Relaxed surfaces of CoNiSi2 (P21)

Miller indices refer to the conventional cell with roughly a = 4.4 Å, b = 4.4 Å, c = 4.4 Å, beta = 90.1°. A slab's termination, or an adsorbate's site, needn't be the most stable one. Unless it was free, the lattice is the bulk crystal's, which may come from another functional.

A (100) slab (6 Co, 6 Ni and 12 Si atoms), relaxed in r2SCAN:
24
Lattice="4.4111 0 0 0 4.4158 0 0 0 25.9861" pbc="T T F"
Si 0.486 3.706 7.081
Ni 2.714 2.848 7.163
Si 2.687 0.638 7.643
Co 0.503 1.533 7.958
Si 1.78 2.921 9.223
Co 3.958 3.791 9.305
Ni 1.774 0.648 10.143
Si 4.006 1.542 10.054
Ni 2.634 2.851 11.429
Si 0.397 3.749 11.48
Si 2.626 0.694 12.314
Co 0.461 1.573 12.34
Co 3.924 3.781 13.646
Si 1.758 2.902 13.672
Si 3.987 1.542 14.506
Ni 1.75 0.643 14.557
Ni 2.61 2.856 15.843
Si 0.378 3.75 15.933
Co 0.426 1.583 16.681
Si 2.605 0.713 16.763
Co 3.882 3.741 18.028
Si 1.697 2.846 18.343
Ni 1.67 0.641 18.823
Si 3.899 1.498 18.905

A (10-2) slab (12 Co, 12 Ni and 24 Si atoms), relaxed in r2SCAN:
48
Lattice="4.4158 0 0 0 9.8721 0 0 0 24.4908" pbc="T T F"
Si 1.549 1.395 7.02
Co 0.62 6.367 7.234
Si 2.845 7.129 7.209
Si 0.63 8.687 7.211
Ni 1.563 3.702 7.272
Si 3.732 4.532 7.372
Ni 3.814 2.21 7.452
Co 2.83 9.493 7.636
Si 1.558 5.347 8.932
Co 0.628 0.378 9.073
Si 0.68 2.788 9.22
Ni 1.574 7.703 9.22
Si 2.878 1.2 9.306
Ni 3.771 6.126 9.438
Si 3.729 8.449 9.523
Co 2.87 3.579 9.586
Co 0.671 4.322 10.993
Si 1.524 9.3 10.957
Ni 1.56 1.774 11.159
Si 0.696 6.735 11.204
Si 2.898 5.127 11.302
Ni 3.767 0.224 11.38
Si 3.726 2.563 11.541
Co 2.876 7.536 11.535
Si 1.518 3.379 12.95
Co 0.668 8.278 12.956
Ni 1.56 5.718 13.111
Si 0.69 0.816 13.189
Ni 3.768 4.168 13.332
Si 2.904 9.079 13.287
Co 2.879 1.62 13.498
Si 3.732 6.515 13.533
Co 0.662 2.363 14.905
Si 1.521 7.366 14.968
Ni 1.563 9.689 15.053
Si 0.67 4.743 15.185
Si 2.888 3.154 15.27
Ni 3.782 8.111 15.271
Co 2.836 5.564 15.418
Si 3.766 0.595 15.559
Co 0.622 6.321 16.854
Ni 1.606 3.732 17.039
Si 1.524 1.41 17.119
Ni 3.771 2.24 17.219
Si 2.838 7.128 17.28
Si 0.638 8.686 17.282
Co 2.828 9.448 17.257
Si 3.757 4.547 17.471

A (010) slab (6 Co, 6 Ni and 12 Si atoms), relaxed in r2SCAN with the first 8 atoms held:
24
Lattice="4.4111 0 0 -0.0067 4.4192 0 0 0 25.963" pbc="T T F"
Co 3.945 0.669 11.426
Si 0.402 2.904 11.448
Si 1.769 0.668 12.296
Ni 2.637 2.855 12.329
Co 0.46 3.75 13.634
Si 4.002 1.515 13.656
Ni 1.767 1.564 14.537
Si 2.635 3.751 14.504
Si 0.328 2.83 7.046
Co 3.936 0.622 7.204
Si 1.72 0.609 7.59
Ni 2.605 2.815 7.927
Si 4.048 1.52 9.23
Co 0.5 3.739 9.267
Si 2.661 3.765 10.019
Ni 1.775 1.562 10.15
Co 3.922 0.674 15.828
Si 0.398 2.902 15.902
Si 1.768 0.687 16.727
Ni 2.653 2.872 16.699
Co 0.44 3.786 18.012
Si 3.966 1.54 18.283
Ni 1.762 1.609 18.803
Si 2.604 3.81 18.919

A (10-1) slab (8 Co, 8 Ni and 16 Si atoms), relaxed in r2SCAN:
32
Lattice="4.4158 0 0 0 6.2393 0 0 0 26.1106" pbc="T T F"
Si 0.628 2.593 7.061
Si 1.586 4.928 7.61
Co 2.828 3.058 7.688
Ni 3.849 5.452 8.278
Ni 1.517 0.829 8.447
Si 3.7 1.392 8.979
Co 0.649 3.264 9.29
Si 2.888 3.94 9.747
Si 0.698 5.483 10.13
Si 1.519 1.735 10.698
Co 2.858 6.146 10.684
Ni 3.767 2.358 11.356
Ni 1.563 3.9 11.673
Co 0.655 0.143 12.284
Si 3.732 4.522 12.258
Si 2.887 0.803 12.843
Si 0.68 2.346 13.268
Co 2.863 3.005 13.827
Si 1.524 4.866 13.852
Ni 3.771 5.488 14.438
Ni 1.559 0.79 14.755
Si 3.727 1.414 15.413
Co 0.65 3.242 15.426
Si 2.906 3.905 15.981
Si 0.68 5.448 16.363
Co 2.857 6.123 16.821
Si 1.492 1.756 17.132
Ni 3.725 2.319 17.664
Ni 1.641 3.936 17.832
Co 0.62 0.09 18.423
Si 3.794 4.46 18.501
Si 2.836 0.555 19.049
